Relaxed structures: C2/c GdNbO4(110) on Cmce P(010)

3 cells of GdNbO4(110) on 6 of P(010), with [1-12] along [100]; the film is strained by −1.0% and −4.5% in the plane and +2.5% along its normal. The learned potential PET-MAD placed the film on the substrate, for up to three pairs of terminations. DFT then relaxed up to 6 Å on each side of the interface, with the rest of the substrate held and the rest of the film rigid, and the same atoms of each slab alone.

The interface (24 Gd, 24 Nb, 96 O and 120 P atoms), relaxed in r2SCAN+rVV10:
264
Lattice="6.5743 0 0 0 13.451 0 0 0 57.6" pbc="T T F"
P 3.279 0.436 6.606
P 6.566 0.436 6.606
P 1.636 1.893 6.612
P 4.923 1.893 6.612
P 3.279 4.92 6.606
P 6.566 4.92 6.606
P 1.636 6.376 6.612
P 4.923 6.376 6.612
P 3.279 9.404 6.606
P 6.566 9.404 6.606
P 1.636 10.86 6.612
P 4.923 10.86 6.612
P 1.636 2.674 8.703
P 4.923 2.674 8.703
P 3.278 4.137 8.698
P 6.565 4.137 8.698
P 1.636 7.158 8.703
P 4.923 7.158 8.703
P 3.278 8.621 8.698
P 6.565 8.621 8.698
P 1.636 11.642 8.703
P 4.923 11.642 8.703
P 3.278 13.105 8.698
P 6.565 13.105 8.698
P 1.644 0.387 11.918
P 4.931 0.387 11.918
P 0 1.855 11.918
P 3.287 1.855 11.918
P 1.644 4.871 11.918
P 4.931 4.871 11.918
P 0 6.339 11.918
P 3.287 6.339 11.918
P 1.644 9.354 11.918
P 4.931 9.354 11.918
P 0 10.822 11.918
P 3.287 10.822 11.918
P 0 2.629 14.029
P 3.287 2.629 14.029
P 1.644 4.097 14.029
P 4.931 4.097 14.029
P 0 7.112 14.029
P 3.287 7.112 14.029
P 1.644 8.58 14.029
P 4.931 8.58 14.029
P 0 11.596 14.029
P 3.287 11.596 14.029
P 1.644 13.064 14.029
P 4.931 13.064 14.029
P 0 0.387 17.247
P 3.287 0.387 17.247
P 1.644 1.855 17.247
P 4.931 1.855 17.247
P 0 4.871 17.247
P 3.287 4.871 17.247
P 1.644 6.339 17.247
P 4.931 6.339 17.247
P 0 9.354 17.247
P 3.287 9.354 17.247
P 1.644 10.822 17.247
P 4.931 10.822 17.247
P 1.644 2.629 19.358
P 4.931 2.629 19.358
P 0 4.097 19.358
P 3.287 4.097 19.358
P 1.644 7.112 19.358
P 4.931 7.112 19.358
P 0 8.58 19.358
P 3.287 8.58 19.358
P 1.644 11.596 19.358
P 4.931 11.596 19.358
P 0 13.064 19.358
P 3.287 13.064 19.358
P 1.644 0.387 22.577
P 4.931 0.387 22.577
P 0 1.855 22.577
P 3.287 1.855 22.577
P 1.644 4.871 22.577
P 4.931 4.871 22.577
P 0 6.339 22.577
P 3.287 6.339 22.577
P 1.644 9.354 22.577
P 4.931 9.354 22.577
P 0 10.822 22.577
P 3.287 10.822 22.577
P 0 2.629 24.688
P 3.287 2.629 24.688
P 1.644 4.097 24.688
P 4.931 4.097 24.688
P 0 7.112 24.688
P 3.287 7.112 24.688
P 1.644 8.58 24.688
P 4.931 8.58 24.688
P 0 11.596 24.688
P 3.287 11.596 24.688
P 1.644 13.064 24.688
P 4.931 13.064 24.688
P 3.317 9.497 27.733
P 6.571 4.994 27.839
P 0.001 0.516 27.864
P 3.282 0.492 27.921
P 1.645 1.983 27.944
P 4.918 1.977 27.931
P 3.262 5.012 27.896
P 4.922 6.468 27.893
P 0 9.483 27.896
P 1.653 10.953 27.855
P 4.952 10.98 27.928
P 1.627 6.492 27.952
P 3.31 8.797 29.857
P 1.582 2.81 30.043
P 3.292 4.193 29.989
P 6.518 4.297 29.972
P 4.893 7.26 29.996
P 6.557 8.716 30.02
P 1.679 11.644 29.995
P 0.075 13.155 29.955
P 4.944 2.735 30.054
P 1.689 7.304 30.067
P 4.94 11.764 30.067
P 3.257 13.201 30.052
O 5.33 0.401 32.46
O 1.005 4.873 32.47
O 3.165 9.364 32.485
Gd 0.979 1.024 32.781
Gd 3.197 5.533 32.792
Gd 5.378 9.989 32.803
O 4.706 3.852 33.025
O 0.3 8.306 33.092
O 2.474 12.8 33.07
O 3.039 1.814 33.42
O 5.249 6.294 33.446
O 0.847 10.773 33.437
Nb 6.355 4.46 33.784
Nb 1.959 8.94 33.81
Nb 4.141 13.422 33.789
O 0.455 2.715 34.087
O 2.659 7.212 34.113
O 4.833 11.686 34.094
O 0.469 0.106 34.694
O 2.689 4.592 34.691
O 4.864 9.072 34.712
Nb 3.479 2.912 34.918
Nb 5.681 7.401 34.937
Nb 1.287 11.888 34.927
O 4.568 1.038 35.379
O 0.2 5.516 35.385
O 2.378 10.01 35.393
O 5.093 3.556 35.74
O 0.718 8.037 35.766
O 2.896 12.526 35.755
Gd 0.025 1.833 36.213
O 2.319 2.247 36.203
Gd 2.225 6.312 36.223
O 4.517 6.726 36.217
Gd 4.41 10.801 36.221
O 0.125 11.216 36.21
O 0.947 0.163 37.506
Gd 3.236 0.58 37.503
O 3.142 4.638 37.506
Gd 5.43 5.059 37.501
O 5.331 9.129 37.509
Gd 1.046 9.548 37.505
O 0.373 3.352 37.982
O 2.564 7.836 37.982
O 4.756 12.319 37.982
O 5.288 1.382 38.282
O 0.905 5.865 38.282
O 3.097 10.349 38.282
Nb 2.029 3.906 38.785
Nb 4.221 8.389 38.785
Nb 6.412 12.873 38.785
O 2.784 2.245 39.056
O 4.975 6.728 39.056
O 0.593 11.212 39.056
O 4.878 4.106 39.568
O 0.495 8.589 39.568
O 2.686 13.073 39.568
Nb 5.643 2.448 39.839
Nb 1.26 6.932 39.839
Nb 3.451 11.415 39.839
O 0.187 0.49 40.341
O 2.378 4.974 40.341
O 4.57 9.457 40.341
O 0.722 3.004 40.649
O 2.913 7.487 40.649
O 5.105 11.971 40.649
Gd 2.238 1.279 41.114
O 4.544 1.682 41.121
Gd 4.43 5.763 41.114
O 0.161 6.166 41.121
Gd 0.047 10.247 41.114
O 2.352 10.649 41.121
Gd 5.442 0.03 42.413
O 5.328 4.115 42.406
Gd 1.06 4.513 42.413
O 0.946 8.598 42.406
Gd 3.251 8.997 42.413
O 3.137 13.082 42.406
O 2.578 2.79 42.885
O 4.769 7.274 42.885
O 0.386 11.758 42.885
O 0.919 0.82 43.184
O 3.11 5.304 43.184
O 5.302 9.788 43.184
Nb 4.234 3.344 43.688
Nb 6.426 7.828 43.688
Nb 2.043 12.311 43.688
O 4.989 1.683 43.959
O 0.606 6.167 43.959
O 2.798 10.65 43.959
O 0.508 3.544 44.471
O 2.7 8.028 44.471
O 4.891 12.511 44.471
Nb 1.273 1.887 44.742
Nb 3.465 6.37 44.742
Nb 5.656 10.854 44.742
O 4.583 4.412 45.243
O 0.2 8.896 45.243
O 2.392 13.38 45.243
O 2.927 2.442 45.551
O 5.118 6.926 45.551
O 0.735 11.409 45.551
Gd 4.444 0.739 45.986
O 0.156 1.115 45.993
Gd 0.061 5.222 45.986
O 2.348 5.598 45.993
Gd 2.253 9.706 45.986
O 4.539 10.082 45.993
O 0.961 3.574 47.28
Gd 3.265 3.944 47.273
O 3.152 8.057 47.28
Gd 5.457 8.427 47.273
O 5.343 12.541 47.28
Gd 1.074 12.911 47.273
O 4.782 2.267 47.662
O 0.399 6.75 47.662
O 2.59 11.234 47.662
O 3.073 0.272 48.15
O 5.264 4.755 48.15
O 0.881 9.239 48.15
Nb 6.363 2.874 48.526
Nb 1.98 7.358 48.526
Nb 4.172 11.842 48.526
O 0.571 1.18 48.757
O 2.763 5.664 48.757
O 4.954 10.147 48.757
O 2.82 3.03 49.381
O 5.011 7.514 49.381
O 0.628 11.998 49.381
Nb 3.438 1.281 49.791
Nb 5.629 5.765 49.791
Nb 1.246 10.248 49.791
O 0.206 3.914 50.075
O 2.397 8.397 50.075
O 4.589 12.881 50.075
O 5.112 1.876 50.464
O 0.729 6.36 50.464
O 2.921 10.843 50.464
Gd 0.058 0.265 50.585
Gd 2.249 4.749 50.585
Gd 4.44 9.232 50.585
O 2.193 0.875 51.082
O 4.384 5.359 51.082
O 0.001 9.843 51.082

The strained slab of C2/c GdNbO4(110) alone (24 Gd, 24 Nb and 96 O atoms), relaxed in r2SCAN+rVV10:
144
Lattice="6.5743 0 0 0 13.451 0 0 0 32" pbc="T T F"
O 5.399 0.393 6.616
O 1.016 4.877 6.616
O 3.207 9.361 6.616
Gd 0.995 1.013 7.075
Gd 3.186 5.497 7.075
Gd 5.377 9.98 7.075
O 4.703 3.859 7.296
O 0.32 8.342 7.296
O 2.511 12.826 7.296
O 3.065 1.831 7.634
O 5.256 6.315 7.634
O 0.873 10.799 7.634
Nb 6.385 4.477 7.943
Nb 2.003 8.961 7.943
Nb 4.194 13.444 7.943
O 0.457 2.733 8.325
O 2.648 7.217 8.325
O 4.84 11.7 8.325
O 0.483 0.1 8.937
O 2.674 4.583 8.937
O 4.866 9.067 8.937
Nb 3.489 2.896 9.164
Nb 5.68 7.38 9.165
Nb 1.297 11.864 9.165
O 4.572 1.015 9.574
O 0.189 5.498 9.574
O 2.38 9.982 9.574
O 5.064 3.516 10.036
O 0.681 8 10.036
O 2.873 12.483 10.036
O 2.313 2.225 10.432
O 4.504 6.709 10.432
O 0.121 11.193 10.432
Gd 0.015 1.827 10.455
Gd 2.206 6.311 10.455
Gd 4.398 10.795 10.455
O 0.929 0.154 11.746
Gd 3.221 0.563 11.742
O 3.12 4.638 11.746
Gd 5.412 5.047 11.742
O 5.312 9.121 11.746
Gd 1.029 9.53 11.742
O 0.356 3.339 12.218
O 2.548 7.823 12.218
O 4.739 12.306 12.218
O 5.272 1.369 12.518
O 0.889 5.853 12.518
O 3.08 10.336 12.518
Nb 2.013 3.893 13.021
Nb 4.204 8.376 13.021
Nb 6.396 12.86 13.021
O 2.768 2.232 13.292
O 4.959 6.716 13.292
O 0.576 11.199 13.292
O 4.861 4.093 13.804
O 0.478 8.576 13.804
O 2.67 13.06 13.804
Nb 5.626 2.435 14.075
Nb 1.243 6.919 14.075
Nb 3.435 11.403 14.075
O 0.17 0.477 14.576
O 2.362 4.961 14.576
O 4.553 9.445 14.576
O 0.705 2.991 14.884
O 2.897 7.475 14.884
O 5.088 11.958 14.884
Gd 2.222 1.266 15.35
O 4.527 1.669 15.357
Gd 4.413 5.75 15.35
O 0.145 6.153 15.357
Gd 0.031 10.234 15.35
O 2.336 10.636 15.357
Gd 5.426 0.017 16.649
O 5.312 4.102 16.642
Gd 1.043 4.501 16.649
O 0.929 8.586 16.642
Gd 3.235 8.984 16.649
O 3.121 13.069 16.642
O 2.562 2.777 17.12
O 4.753 7.261 17.12
O 0.37 11.745 17.12
O 0.902 0.807 17.42
O 3.094 5.291 17.42
O 5.285 9.775 17.42
Nb 4.218 3.331 17.923
Nb 6.41 7.815 17.923
Nb 2.027 12.299 17.923
O 4.973 1.67 18.194
O 0.59 6.154 18.194
O 2.781 10.638 18.194
O 0.492 3.531 18.706
O 2.683 8.015 18.706
O 4.875 12.499 18.706
Nb 1.257 1.874 18.977
Nb 3.448 6.357 18.977
Nb 5.64 10.841 18.977
O 4.567 4.399 19.479
O 0.184 8.883 19.479
O 2.376 13.367 19.479
O 2.91 2.429 19.787
O 5.102 6.913 19.787
O 0.719 11.397 19.787
Gd 4.428 0.726 20.222
O 0.14 1.102 20.229
Gd 0.045 5.21 20.222
O 2.331 5.586 20.229
Gd 2.237 9.693 20.222
O 4.523 10.069 20.229
O 0.944 3.561 21.516
Gd 3.249 3.931 21.508
O 3.136 8.044 21.516
Gd 5.44 8.414 21.508
O 5.327 12.528 21.516
Gd 1.057 12.898 21.508
O 4.765 2.254 21.898
O 0.382 6.738 21.898
O 2.574 11.221 21.898
O 3.057 0.259 22.386
O 5.248 4.743 22.386
O 0.865 9.226 22.386
Nb 6.347 2.862 22.762
Nb 1.964 7.345 22.762
Nb 4.155 11.829 22.762
O 0.555 1.167 22.993
O 2.746 5.651 22.993
O 4.938 10.134 22.993
O 2.803 3.018 23.617
O 4.995 7.501 23.617
O 0.612 11.985 23.617
Nb 3.421 1.268 24.026
Nb 5.613 5.752 24.026
Nb 1.23 10.236 24.026
O 0.19 3.901 24.311
O 2.381 8.384 24.311
O 4.572 12.868 24.311
O 5.096 1.863 24.7
O 0.713 6.347 24.7
O 2.905 10.831 24.7
Gd 0.041 0.252 24.82
Gd 2.233 4.736 24.82
Gd 4.424 9.22 24.82
O 2.177 0.863 25.318
O 4.368 5.346 25.318
O 6.559 9.83 25.318
